Relaxed structures from a DFT study of the reaction (O)2TiCl2* + H2O → (O)2TiCl(OH)* + HCl (co-reactant's ligand exchange; following O-H* + TiCl4 → O-TiCl3* + HCl and then O-H* + O-TiCl3* → (O)2TiCl2* + HCl; the grafted Ti is bonded to two O of the surface) on hydroxylated anatase TiO2(001), with 4.7 terminal OH per nm²

They can include metastable forms and reference structures, such as a clean host or a free molecule. Learned potentials proposed many of the starting structures, and made any amorphous part.

A slab (Cl2H12O79Ti37), relaxed in r2SCAN+rVV10 with the first 63 atoms held:
130
Lattice="11.3252 0 0 0 11.3252 0 0 0 27.5" pbc="T T F"
H 8.209 0.358 6
H 1.219 0.565 6.51
H 5.074 3.08 6.616
O 7.602 0.597 6.709
H 11.316 2.146 6.725
O 0.296 0.587 6.818
O 3.492 0.589 6.821
H 3.692 1.567 6.768
H 7.426 2.144 6.76
O 11.254 3.138 6.788
O 4.137 3.077 6.883
O 7.269 3.125 6.881
O 0.017 5.879 7.621
O 3.733 5.895 7.627
O 7.56 5.909 7.598
O 11.28 9.149 7.622
O 3.805 9.166 7.598
O 7.571 9.197 7.658
Ti 11.31 4.165 8.206
Ti 3.755 10.856 8.22
Ti 7.536 10.867 8.233
Ti 3.772 4.221 8.28
Ti 7.527 4.213 8.252
Ti 11.322 10.812 8.269
Ti -0.001 7.499 8.414
Ti 3.772 7.538 8.405
Ti 7.549 7.511 8.417
O 9.453 11.131 8.65
O 5.666 11.151 8.643
O 1.91 3.917 8.657
O 9.411 4.004 8.693
O 5.644 4.198 8.778
O 5.663 7.532 8.775
O 9.434 7.519 8.785
O 1.884 7.566 8.78
O 1.871 10.9 8.752
O 3.765 3.738 10.233
O 7.541 3.722 10.218
O 11.323 3.737 10.187
O 7.551 11.246 10.197
O 11.315 11.25 10.237
O 3.781 11.277 10.204
O 3.774 7.502 10.328
O 7.546 7.479 10.333
O 11.324 7.494 10.337
Ti 1.874 3.714 10.639
Ti 9.431 3.734 10.633
Ti 5.655 11.305 10.639
Ti 9.438 11.298 10.65
Ti 5.659 3.75 10.664
Ti 1.887 7.501 10.727
Ti 5.658 7.518 10.728
Ti 9.437 7.51 10.728
Ti 1.89 11.271 10.658
O 1.876 1.839 11.058
O 5.665 1.846 11.06
O 9.434 1.844 11.06
O 1.883 5.615 11.093
O 5.657 5.632 11.125
O 9.435 5.617 11.103
O 1.894 9.389 11.119
O 5.66 9.404 11.093
O 9.427 9.398 11.096
O 5.652 11.285 12.602
O 9.437 11.299 12.64
O 1.869 3.72 12.67
O 5.665 3.724 12.696
O 9.435 3.727 12.678
O 1.887 7.502 12.69
O 5.653 7.521 12.695
O 9.431 7.515 12.679
O 1.887 11.293 12.652
Ti 1.884 9.409 13.039
Ti 5.654 9.409 13.029
Ti 9.434 9.42 13.027
Ti 5.65 1.826 13.078
Ti 1.882 1.852 13.108
Ti 9.441 1.872 13.099
Ti 1.871 5.597 13.115
Ti 5.656 5.59 13.119
Ti 9.445 5.61 13.114
O 3.771 9.425 13.434
O 7.543 9.422 13.425
O 11.321 9.399 13.421
O 3.768 1.848 13.524
O 7.559 1.82 13.513
O 3.768 5.62 13.547
O 11.32 5.606 13.541
O 11.316 1.813 13.551
O 7.54 5.63 13.551
O 5.67 1.392 14.957
O 9.434 5.929 15.044
O 1.881 9.422 14.986
O 5.659 9.446 14.986
O 9.433 9.405 14.972
O 1.892 1.665 15.074
O 9.418 1.746 15.109
O 5.652 5.82 15.092
O 1.88 5.866 15.074
Ti 7.546 9.417 15.341
Ti 11.319 9.412 15.34
Ti 3.769 9.423 15.354
Ti 0.006 1.445 15.536
Ti 3.791 1.395 15.501
Ti 7.545 1.399 15.465
Ti 3.769 6.08 15.508
Ti 7.547 6.09 15.505
Ti 11.314 6.087 15.545
O 0.005 7.791 16.141
O 3.764 7.758 16.111
O 7.532 7.773 16.121
O 7.603 11.064 16.125
O 11.299 11.082 16.091
O 3.738 11.04 16.164
O 7.112 2.55 16.849
O 4.107 2.475 16.868
H 3.973 3.469 16.94
H 7.411 4.045 16.917
O 0.066 2.439 17.04
O 3.741 4.986 16.97
O 7.646 5.026 16.961
O 11.231 5.069 16.98
H 6.169 2.49 17.1
H 3.068 5.045 17.677
H 8.781 4.949 18.026
Ti 11.205 3.717 18.26
O 9.436 4.665 18.743
Cl 1.813 4.272 19.264
H 8.953 4.165 19.414
Cl 10.471 2.343 19.947

A slab (Cl2H12O79Ti37), relaxed in r2SCAN+rVV10 with the first 63 atoms held:
130
Lattice="11.3252 0 0 0 11.3252 0 0 0 27.5" pbc="T T F"
H 8.209 0.358 6
H 1.219 0.565 6.51
H 5.074 3.08 6.616
O 7.602 0.597 6.709
H 11.316 2.146 6.725
O 0.296 0.587 6.818
O 3.492 0.589 6.821
H 3.692 1.567 6.768
H 7.426 2.144 6.76
O 11.254 3.138 6.788
O 4.137 3.077 6.883
O 7.269 3.125 6.881
O 0.017 5.879 7.621
O 3.733 5.895 7.627
O 7.56 5.909 7.598
O 11.28 9.149 7.622
O 3.805 9.166 7.598
O 7.571 9.197 7.658
Ti 11.31 4.165 8.206
Ti 3.755 10.856 8.22
Ti 7.536 10.867 8.233
Ti 3.772 4.221 8.28
Ti 7.527 4.213 8.252
Ti 11.322 10.812 8.269
Ti -0.001 7.499 8.414
Ti 3.772 7.538 8.405
Ti 7.549 7.511 8.417
O 9.453 11.131 8.65
O 5.666 11.151 8.643
O 1.91 3.917 8.657
O 9.411 4.004 8.693
O 5.644 4.198 8.778
O 5.663 7.532 8.775
O 9.434 7.519 8.785
O 1.884 7.566 8.78
O 1.871 10.9 8.752
O 3.765 3.738 10.233
O 7.541 3.722 10.218
O 11.323 3.737 10.187
O 7.551 11.246 10.197
O 11.315 11.25 10.237
O 3.781 11.277 10.204
O 3.774 7.502 10.328
O 7.546 7.479 10.333
O 11.324 7.494 10.337
Ti 1.874 3.714 10.639
Ti 9.431 3.734 10.633
Ti 5.655 11.305 10.639
Ti 9.438 11.298 10.65
Ti 5.659 3.75 10.664
Ti 1.887 7.501 10.727
Ti 5.658 7.518 10.728
Ti 9.437 7.51 10.728
Ti 1.89 11.271 10.658
O 1.876 1.839 11.058
O 5.665 1.846 11.06
O 9.434 1.844 11.06
O 1.883 5.615 11.093
O 5.657 5.632 11.125
O 9.435 5.617 11.103
O 1.894 9.389 11.119
O 5.66 9.404 11.093
O 9.427 9.398 11.096
O 1.891 11.283 12.639
O 5.652 11.295 12.625
O 9.432 11.295 12.63
O 1.884 3.726 12.672
O 5.661 3.733 12.691
O 9.426 3.731 12.682
O 1.888 7.501 12.692
O 5.659 7.521 12.694
O 9.427 7.515 12.684
Ti 1.882 9.405 13.036
Ti 5.661 9.418 13.028
Ti 9.43 9.417 13.027
Ti 1.879 1.839 13.092
Ti 5.659 1.845 13.102
Ti 9.429 1.855 13.106
Ti 1.881 5.589 13.113
Ti 5.664 5.598 13.116
Ti 9.431 5.596 13.109
O 3.772 9.428 13.43
O 7.543 9.449 13.425
O 11.32 9.429 13.423
O 3.771 1.842 13.524
O 7.545 1.84 13.538
O 11.322 1.844 13.518
O 11.32 5.636 13.534
O 3.776 5.634 13.561
O 7.54 5.643 13.55
O 1.885 1.527 15.015
O 5.643 1.568 15.034
O 9.446 1.596 15.047
O 1.884 9.388 14.987
O 5.657 9.378 14.982
O 9.431 9.395 14.975
O 1.877 5.806 15.086
O 5.668 5.781 15.113
O 9.43 5.862 15.063
Ti 3.77 9.386 15.34
Ti 7.546 9.417 15.345
Ti 11.317 9.41 15.34
Ti -0.001 1.398 15.499
Ti 3.773 1.37 15.49
Ti 7.544 1.408 15.524
Ti 3.776 6.043 15.526
Ti 7.544 6.069 15.53
Ti 11.314 6.077 15.511
O 3.759 7.717 16.111
O 7.555 7.742 16.114
O 11.323 7.757 16.11
O 3.767 11.014 16.133
O 7.545 11.023 16.148
O 11.315 11.037 16.135
O 0.128 2.481 16.907
O 7.504 2.463 16.91
O 3.689 2.41 16.956
H 3.822 3.405 16.981
H 7.514 3.453 17.03
O 3.761 4.966 17.01
O 7.648 5.022 17.041
O 11.231 5.078 17.005
H 8.328 5.181 17.71
H 3.231 5.219 17.794
H 2.492 2.246 18.1
Ti 0.297 3.781 18.165
O 1.826 2.447 18.819
Cl 9.842 3.589 19.448
Cl 1.703 5.252 19.368
H 2.339 2.861 19.526

A slab (Cl2H12O79Ti37), relaxed in r2SCAN+rVV10 with the first 63 atoms held:
130
Lattice="11.3252 0 0 0 11.3252 0 0 0 27.5" pbc="T T F"
H 8.209 0.358 6
H 1.219 0.565 6.51
H 5.074 3.08 6.616
O 7.602 0.597 6.709
H 11.316 2.146 6.725
O 0.296 0.587 6.818
O 3.492 0.589 6.821
H 3.692 1.567 6.768
H 7.426 2.144 6.76
O 11.254 3.138 6.788
O 4.137 3.077 6.883
O 7.269 3.125 6.881
O 0.017 5.879 7.621
O 3.733 5.895 7.627
O 7.56 5.909 7.598
O 11.28 9.149 7.622
O 3.805 9.166 7.598
O 7.571 9.197 7.658
Ti 11.31 4.165 8.206
Ti 3.755 10.856 8.22
Ti 7.536 10.867 8.233
Ti 3.772 4.221 8.28
Ti 7.527 4.213 8.252
Ti 11.322 10.812 8.269
Ti -0.001 7.499 8.414
Ti 3.772 7.538 8.405
Ti 7.549 7.511 8.417
O 9.453 11.131 8.65
O 5.666 11.151 8.643
O 1.91 3.917 8.657
O 9.411 4.004 8.693
O 5.644 4.198 8.778
O 5.663 7.532 8.775
O 9.434 7.519 8.785
O 1.884 7.566 8.78
O 1.871 10.9 8.752
O 3.765 3.738 10.233
O 7.541 3.722 10.218
O 11.323 3.737 10.187
O 7.551 11.246 10.197
O 11.315 11.25 10.237
O 3.781 11.277 10.204
O 3.774 7.502 10.328
O 7.546 7.479 10.333
O 11.324 7.494 10.337
Ti 1.874 3.714 10.639
Ti 9.431 3.734 10.633
Ti 5.655 11.305 10.639
Ti 9.438 11.298 10.65
Ti 5.659 3.75 10.664
Ti 1.887 7.501 10.727
Ti 5.658 7.518 10.728
Ti 9.437 7.51 10.728
Ti 1.89 11.271 10.658
O 1.876 1.839 11.058
O 5.665 1.846 11.06
O 9.434 1.844 11.06
O 1.883 5.615 11.093
O 5.657 5.632 11.125
O 9.435 5.617 11.103
O 1.894 9.389 11.119
O 5.66 9.404 11.093
O 9.427 9.398 11.096
O 1.896 11.285 12.642
O 5.647 11.295 12.626
O 9.42 11.291 12.619
O 1.884 3.727 12.672
O 5.658 3.735 12.691
O 9.429 3.729 12.682
O 1.884 7.501 12.692
O 5.667 7.522 12.691
O 9.437 7.515 12.689
Ti 1.883 9.406 13.037
Ti 5.661 9.418 13.029
Ti 9.431 9.414 13.028
Ti 1.877 1.843 13.094
Ti 5.645 1.847 13.101
Ti 9.412 1.848 13.092
Ti 1.886 5.591 13.115
Ti 5.675 5.6 13.116
Ti 9.443 5.591 13.114
O 3.773 9.423 13.432
O 7.544 9.449 13.429
O 11.32 9.444 13.427
O 11.313 1.841 13.5
O 3.762 1.852 13.533
O 7.53 1.853 13.532
O 0.004 5.63 13.547
O 3.783 5.637 13.555
O 7.556 5.64 13.552
O 1.871 1.549 15.026
O 9.426 1.506 15.008
O 5.633 1.559 15.036
O 1.884 9.377 14.986
O 5.657 9.377 14.985
O 9.435 9.415 14.98
O 1.889 5.812 15.089
O 5.682 5.817 15.095
O 9.445 5.831 15.082
Ti 3.771 9.388 15.344
Ti 11.319 9.409 15.346
Ti 7.547 9.417 15.35
Ti 3.763 1.378 15.509
Ti 7.531 1.395 15.512
Ti 11.299 1.377 15.46
Ti 0.002 6.063 15.532
Ti 3.789 6.055 15.515
Ti 7.557 6.069 15.534
O 3.759 7.726 16.123
O 7.579 7.74 16.117
O 11.317 7.752 16.108
O 3.745 11.018 16.141
O 0.022 11.03 16.165
O 7.526 11.016 16.162
O 11.293 2.501 16.829
O 7.539 2.471 16.879
O 3.7 2.398 16.986
H 3.869 3.388 16.991
H 7.533 3.462 17.013
O 3.838 4.95 16.963
O 7.617 5.024 17.05
O 11.311 5.092 17.054
H 3.306 5.139 17.766
H 8.235 5.213 17.768
Ti 0.303 3.719 18.15
H 2.502 2.179 18.278
H 1.269 1.255 18.384
O 1.629 2.081 18.735
Cl 1.923 4.873 19.33
Cl 9.873 3.612 19.474

A slab (Cl2H12O79Ti37), relaxed in r2SCAN+rVV10 with the first 63 atoms held:
130
Lattice="11.3252 0 0 0 11.3252 0 0 0 27.5" pbc="T T F"
H 8.209 0.358 6
H 1.219 0.565 6.51
H 5.074 3.08 6.616
O 7.602 0.597 6.709
H 11.316 2.146 6.725
O 0.296 0.587 6.818
O 3.492 0.589 6.821
H 3.692 1.567 6.768
H 7.426 2.144 6.76
O 11.254 3.138 6.788
O 4.137 3.077 6.883
O 7.269 3.125 6.881
O 0.017 5.879 7.621
O 3.733 5.895 7.627
O 7.56 5.909 7.598
O 11.28 9.149 7.622
O 3.805 9.166 7.598
O 7.571 9.197 7.658
Ti 11.31 4.165 8.206
Ti 3.755 10.856 8.22
Ti 7.536 10.867 8.233
Ti 3.772 4.221 8.28
Ti 7.527 4.213 8.252
Ti 11.322 10.812 8.269
Ti -0.001 7.499 8.414
Ti 3.772 7.538 8.405
Ti 7.549 7.511 8.417
O 9.453 11.131 8.65
O 5.666 11.151 8.643
O 1.91 3.917 8.657
O 9.411 4.004 8.693
O 5.644 4.198 8.778
O 5.663 7.532 8.775
O 9.434 7.519 8.785
O 1.884 7.566 8.78
O 1.871 10.9 8.752
O 3.765 3.738 10.233
O 7.541 3.722 10.218
O 11.323 3.737 10.187
O 7.551 11.246 10.197
O 11.315 11.25 10.237
O 3.781 11.277 10.204
O 3.774 7.502 10.328
O 7.546 7.479 10.333
O 11.324 7.494 10.337
Ti 1.874 3.714 10.639
Ti 9.431 3.734 10.633
Ti 5.655 11.305 10.639
Ti 9.438 11.298 10.65
Ti 5.659 3.75 10.664
Ti 1.887 7.501 10.727
Ti 5.658 7.518 10.728
Ti 9.437 7.51 10.728
Ti 1.89 11.271 10.658
O 1.876 1.839 11.058
O 5.665 1.846 11.06
O 9.434 1.844 11.06
O 1.883 5.615 11.093
O 5.657 5.632 11.125
O 9.435 5.617 11.103
O 1.894 9.389 11.119
O 5.66 9.404 11.093
O 9.427 9.398 11.096
O 1.889 11.29 12.647
O 5.658 11.295 12.625
O 9.431 11.289 12.622
O 1.884 3.727 12.673
O 5.661 3.733 12.691
O 9.426 3.73 12.682
O 1.892 7.506 12.687
O 5.655 7.521 12.694
O 9.431 7.511 12.689
Ti 1.888 9.41 13.037
Ti 5.656 9.418 13.028
Ti 9.436 9.411 13.026
Ti 1.883 1.847 13.107
Ti 5.653 1.846 13.103
Ti 9.433 1.847 13.093
Ti 1.887 5.595 13.106
Ti 5.654 5.598 13.116
Ti 9.437 5.589 13.115
O 3.774 9.444 13.431
O 7.546 9.434 13.423
O 11.322 9.43 13.422
O 3.772 1.847 13.54
O 7.546 1.839 13.526
O 11.319 1.845 13.519
O 3.776 5.636 13.549
O 11.321 5.638 13.533
O 7.54 5.644 13.56
O 9.431 1.523 15.014
O 1.871 1.592 15.048
O 5.673 1.563 15.034
O 1.885 9.381 14.987
O 5.663 9.375 14.982
O 9.433 9.393 14.975
O 5.649 5.77 15.113
O 9.44 5.794 15.089
O 1.886 5.853 15.061
Ti 3.772 9.41 15.349
Ti 7.548 9.385 15.334
Ti 11.322 9.407 15.34
Ti 3.773 1.404 15.524
Ti 7.543 1.366 15.491
Ti 11.317 1.394 15.5
Ti 7.541 6.04 15.526
Ti 0.002 6.071 15.51
Ti 3.773 6.06 15.53
O 3.767 7.732 16.114
O 7.563 7.715 16.105
O 11.309 7.751 16.107
O 0.002 11.034 16.135
O 3.772 11.019 16.148
O 7.55 11.011 16.133
O 3.813 2.458 16.911
O 11.187 2.477 16.908
O 7.628 2.408 16.956
H 3.801 3.449 17.033
H 7.494 3.403 16.982
O 3.665 5.015 17.043
O 7.555 4.965 17.012
O 0.088 5.074 17.007
H 2.982 5.175 17.708
H 8.09 5.217 17.794
H 8.823 2.246 18.101
Ti 11.021 3.778 18.166
O 9.489 2.446 18.82
Cl 9.618 5.251 19.369
H 8.977 2.859 19.528
Cl 1.475 3.58 19.451

A slab (ClH11O79Ti37), relaxed in r2SCAN+rVV10 with the first 63 atoms held:
128
Lattice="11.3252 0 0 0 11.3252 0 0 0 27.5" pbc="T T F"
H 8.209 0.358 6
H 1.219 0.565 6.51
H 5.074 3.08 6.616
O 7.602 0.597 6.709
H 11.316 2.146 6.725
O 0.296 0.587 6.818
O 3.492 0.589 6.821
H 3.692 1.567 6.768
H 7.426 2.144 6.76
O 11.254 3.138 6.788
O 4.137 3.077 6.883
O 7.269 3.125 6.881
O 0.017 5.879 7.621
O 3.733 5.895 7.627
O 7.56 5.909 7.598
O 11.28 9.149 7.622
O 3.805 9.166 7.598
O 7.571 9.197 7.658
Ti 11.31 4.165 8.206
Ti 3.755 10.856 8.22
Ti 7.536 10.867 8.233
Ti 3.772 4.221 8.28
Ti 7.527 4.213 8.252
Ti 11.322 10.812 8.269
Ti -0.001 7.499 8.414
Ti 3.772 7.538 8.405
Ti 7.549 7.511 8.417
O 9.453 11.131 8.65
O 5.666 11.151 8.643
O 1.91 3.917 8.657
O 9.411 4.004 8.693
O 5.644 4.198 8.778
O 5.663 7.532 8.775
O 9.434 7.519 8.785
O 1.884 7.566 8.78
O 1.871 10.9 8.752
O 3.765 3.738 10.233
O 7.541 3.722 10.218
O 11.323 3.737 10.187
O 7.551 11.246 10.197
O 11.315 11.25 10.237
O 3.781 11.277 10.204
O 3.774 7.502 10.328
O 7.546 7.479 10.333
O 11.324 7.494 10.337
Ti 1.874 3.714 10.639
Ti 9.431 3.734 10.633
Ti 5.655 11.305 10.639
Ti 9.438 11.298 10.65
Ti 5.659 3.75 10.664
Ti 1.887 7.501 10.727
Ti 5.658 7.518 10.728
Ti 9.437 7.51 10.728
Ti 1.89 11.271 10.658
O 1.876 1.839 11.058
O 5.665 1.846 11.06
O 9.434 1.844 11.06
O 1.883 5.615 11.093
O 5.657 5.632 11.125
O 9.435 5.617 11.103
O 1.894 9.389 11.119
O 5.66 9.404 11.093
O 9.427 9.398 11.096
O 1.908 11.284 12.644
O 5.648 11.298 12.63
O 9.42 11.295 12.629
O 1.878 3.72 12.672
O 5.665 3.729 12.692
O 9.429 3.721 12.681
O 1.888 7.5 12.688
O 5.662 7.522 12.688
O 9.433 7.513 12.688
Ti 1.894 9.404 13.033
Ti 5.658 9.421 13.026
Ti 9.429 9.414 13.022
Ti 1.887 1.846 13.092
Ti 5.652 1.855 13.104
Ti 9.423 1.854 13.101
Ti 1.885 5.594 13.118
Ti 5.661 5.608 13.123
Ti 9.439 5.594 13.113
O -0.001 9.412 13.406
O 3.777 9.382 13.431
O 7.543 9.419 13.42
O 3.771 1.828 13.532
O 7.539 1.817 13.55
O 11.321 1.8 13.51
O 7.553 5.63 13.544
O 11.317 5.617 13.54
O 3.775 5.606 13.564
O 1.882 1.618 15.045
O 1.886 9.426 14.983
O 5.662 9.449 14.984
O 9.434 9.452 14.965
O 9.443 1.647 15.057
O 5.64 1.656 15.071
O 9.436 5.85 15.079
O 1.868 5.869 15.062
O 5.682 5.885 15.073
Ti 3.774 9.394 15.348
Ti 7.548 9.438 15.337
Ti 11.322 9.418 15.314
Ti 3.772 1.408 15.522
Ti 7.542 1.431 15.535
Ti 11.323 1.393 15.482
Ti 0 6.095 15.524
Ti 3.771 6.063 15.539
Ti 7.544 6.102 15.512
O 3.774 7.782 16.139
O 7.582 7.787 16.108
O 11.305 7.787 16.097
O 3.752 11.071 16.123
O 7.557 11.068 16.143
O 11.322 11.054 16.112
O 3.782 5.023 16.938
O 0.047 2.39 16.988
O 3.7 2.46 17.03
O 7.523 2.467 16.984
H 7.348 3.449 16.96
O 7.544 5.031 16.99
H 3.783 4.032 17.054
O 11.318 5.176 17.066
H 8.257 5.015 17.653
H 3.193 2.207 17.813
Ti 11.135 3.734 18.11
H 8.798 3.005 18.377
O 9.425 3.687 18.683
Cl 1.378 3.609 19.691

A slab (ClH11O79Ti37), relaxed in r2SCAN+rVV10 with the first 63 atoms held:
128
Lattice="11.3252 0 0 0 11.3252 0 0 0 27.5" pbc="T T F"
H 8.209 0.358 6
H 1.219 0.565 6.51
H 5.074 3.08 6.616
O 7.602 0.597 6.709
H 11.316 2.146 6.725
O 0.296 0.587 6.818
O 3.492 0.589 6.821
H 3.692 1.567 6.768
H 7.426 2.144 6.76
O 11.254 3.138 6.788
O 4.137 3.077 6.883
O 7.269 3.125 6.881
O 0.017 5.879 7.621
O 3.733 5.895 7.627
O 7.56 5.909 7.598
O 11.28 9.149 7.622
O 3.805 9.166 7.598
O 7.571 9.197 7.658
Ti 11.31 4.165 8.206
Ti 3.755 10.856 8.22
Ti 7.536 10.867 8.233
Ti 3.772 4.221 8.28
Ti 7.527 4.213 8.252
Ti 11.322 10.812 8.269
Ti -0.001 7.499 8.414
Ti 3.772 7.538 8.405
Ti 7.549 7.511 8.417
O 9.453 11.131 8.65
O 5.666 11.151 8.643
O 1.91 3.917 8.657
O 9.411 4.004 8.693
O 5.644 4.198 8.778
O 5.663 7.532 8.775
O 9.434 7.519 8.785
O 1.884 7.566 8.78
O 1.871 10.9 8.752
O 3.765 3.738 10.233
O 7.541 3.722 10.218
O 11.323 3.737 10.187
O 7.551 11.246 10.197
O 11.315 11.25 10.237
O 3.781 11.277 10.204
O 3.774 7.502 10.328
O 7.546 7.479 10.333
O 11.324 7.494 10.337
Ti 1.874 3.714 10.639
Ti 9.431 3.734 10.633
Ti 5.655 11.305 10.639
Ti 9.438 11.298 10.65
Ti 5.659 3.75 10.664
Ti 1.887 7.501 10.727
Ti 5.658 7.518 10.728
Ti 9.437 7.51 10.728
Ti 1.89 11.271 10.658
O 1.876 1.839 11.058
O 5.665 1.846 11.06
O 9.434 1.844 11.06
O 1.883 5.615 11.093
O 5.657 5.632 11.125
O 9.435 5.617 11.103
O 1.894 9.389 11.119
O 5.66 9.404 11.093
O 9.427 9.398 11.096
O 5.662 11.285 12.601
O 9.437 11.301 12.637
O 1.875 3.725 12.67
O 5.657 3.725 12.695
O 9.442 3.726 12.681
O 1.902 7.503 12.686
O 5.657 7.518 12.697
O 9.413 7.517 12.681
O 1.891 11.293 12.656
Ti 1.894 9.411 13.035
Ti 5.661 9.409 13.029
Ti 9.429 9.417 13.025
Ti 5.667 1.826 13.08
Ti 1.878 1.858 13.103
Ti 9.444 1.861 13.114
Ti 1.884 5.601 13.113
Ti 5.65 5.59 13.128
Ti 9.424 5.6 13.105
O 3.778 9.419 13.433
O 7.543 9.443 13.428
O 11.323 9.407 13.407
O 3.771 1.83 13.512
O 7.559 1.848 13.532
O 11.312 5.642 13.516
O 0.008 1.823 13.554
O 3.77 5.614 13.576
O 7.534 5.626 13.552
O 5.658 1.371 14.956
O 9.425 5.893 15.047
O 1.885 9.389 14.98
O 5.662 9.419 14.989
O 9.435 9.412 14.97
O 1.913 1.705 15.096
O 9.438 1.673 15.086
O 5.665 5.786 15.117
O 1.858 5.867 15.058
Ti 7.548 9.419 15.348
Ti 11.322 9.421 15.318
Ti 3.774 9.386 15.353
Ti 3.786 1.372 15.467
Ti 7.538 1.394 15.499
Ti 7.537 6.069 15.525
Ti 11.308 6.118 15.482
Ti 0.003 1.434 15.554
Ti 3.755 6.04 15.559
O 3.774 7.743 16.135
O 7.551 7.746 16.11
O 11.311 7.789 16.111
O 3.728 11.033 16.132
O 0.012 11.063 16.097
O 7.59 11.031 16.158
O 4.207 2.515 16.846
O 7.225 2.481 16.861
H 7.4 3.463 16.974
H 3.864 4.018 16.966
O 3.657 5 17.004
O 7.66 4.989 17.011
O 11.226 5.12 16.969
O 0.035 2.354 17.084
H 5.15 2.482 17.103
H 8.293 5.119 17.733
Ti 0.116 3.811 18.147
H 2.462 4.493 18.453
O 1.723 4.014 18.871
Cl 9.711 3.918 19.565

A slab (ClH11O79Ti37), relaxed in r2SCAN+rVV10 with the first 63 atoms held:
128
Lattice="11.3252 0 0 0 11.3252 0 0 0 27.5" pbc="T T F"
H 8.209 0.358 6
H 1.219 0.565 6.51
H 5.074 3.08 6.616
O 7.602 0.597 6.709
H 11.316 2.146 6.725
O 0.296 0.587 6.818
O 3.492 0.589 6.821
H 3.692 1.567 6.768
H 7.426 2.144 6.76
O 11.254 3.138 6.788
O 4.137 3.077 6.883
O 7.269 3.125 6.881
O 0.017 5.879 7.621
O 3.733 5.895 7.627
O 7.56 5.909 7.598
O 11.28 9.149 7.622
O 3.805 9.166 7.598
O 7.571 9.197 7.658
Ti 11.31 4.165 8.206
Ti 3.755 10.856 8.22
Ti 7.536 10.867 8.233
Ti 3.772 4.221 8.28
Ti 7.527 4.213 8.252
Ti 11.322 10.812 8.269
Ti -0.001 7.499 8.414
Ti 3.772 7.538 8.405
Ti 7.549 7.511 8.417
O 9.453 11.131 8.65
O 5.666 11.151 8.643
O 1.91 3.917 8.657
O 9.411 4.004 8.693
O 5.644 4.198 8.778
O 5.663 7.532 8.775
O 9.434 7.519 8.785
O 1.884 7.566 8.78
O 1.871 10.9 8.752
O 3.765 3.738 10.233
O 7.541 3.722 10.218
O 11.323 3.737 10.187
O 7.551 11.246 10.197
O 11.315 11.25 10.237
O 3.781 11.277 10.204
O 3.774 7.502 10.328
O 7.546 7.479 10.333
O 11.324 7.494 10.337
Ti 1.874 3.714 10.639
Ti 9.431 3.734 10.633
Ti 5.655 11.305 10.639
Ti 9.438 11.298 10.65
Ti 5.659 3.75 10.664
Ti 1.887 7.501 10.727
Ti 5.658 7.518 10.728
Ti 9.437 7.51 10.728
Ti 1.89 11.271 10.658
O 1.876 1.839 11.058
O 5.665 1.846 11.06
O 9.434 1.844 11.06
O 1.883 5.615 11.093
O 5.657 5.632 11.125
O 9.435 5.617 11.103
O 1.894 9.389 11.119
O 5.66 9.404 11.093
O 9.427 9.398 11.096
O 1.892 11.288 12.649
O 5.648 11.295 12.622
O 9.425 11.292 12.626
O 1.881 3.727 12.672
O 5.657 3.733 12.693
O 9.431 3.73 12.682
O 1.894 7.501 12.688
O 5.667 7.521 12.694
O 9.419 7.512 12.687
Ti 1.889 9.409 13.033
Ti 5.658 9.418 13.027
Ti 9.422 9.414 13.023
Ti 1.879 1.849 13.102
Ti 5.65 1.842 13.107
Ti 9.423 1.852 13.097
Ti 1.889 5.595 13.112
Ti 5.667 5.597 13.119
Ti 9.435 5.593 13.115
O 3.775 9.427 13.428
O 11.319 9.417 13.406
O 7.54 9.453 13.426
O 3.76 1.842 13.539
O 7.541 1.844 13.532
O 11.318 1.822 13.513
O -0.001 5.639 13.537
O 3.783 5.638 13.555
O 7.546 5.636 13.564
O 5.645 1.547 15.027
O 9.44 1.579 15.031
O 1.882 9.378 14.978
O 5.657 9.393 14.986
O 9.431 9.397 14.971
O 1.863 1.63 15.055
O 1.89 5.828 15.077
O 5.667 5.788 15.117
O 9.44 5.828 15.081
Ti 3.771 9.402 15.343
Ti 7.545 9.42 15.346
Ti 11.318 9.396 15.314
Ti 3.766 1.396 15.52
Ti 7.538 1.407 15.517
Ti 11.308 1.38 15.491
Ti -0.001 6.08 15.513
Ti 3.783 6.062 15.527
Ti 7.551 6.063 15.544
O 3.762 7.74 16.116
O 7.565 7.736 16.109
O 11.315 7.76 16.104
O 0.006 11.03 16.101
O 3.737 11.026 16.137
O 7.553 11.022 16.151
O 7.524 2.479 16.888
O 3.801 2.432 16.964
O 11.253 2.354 17.013
H 3.968 3.416 16.955
H 7.528 3.466 17.037
O 3.759 4.994 17.008
O 0.022 5.139 17.041
O 7.619 5.032 17.069
H 3.047 4.971 17.672
H 8.153 5.261 17.841
Ti 0.179 3.717 18.111
H 2.509 2.969 18.393
O 1.887 3.656 18.696
Cl 9.925 3.868 19.68
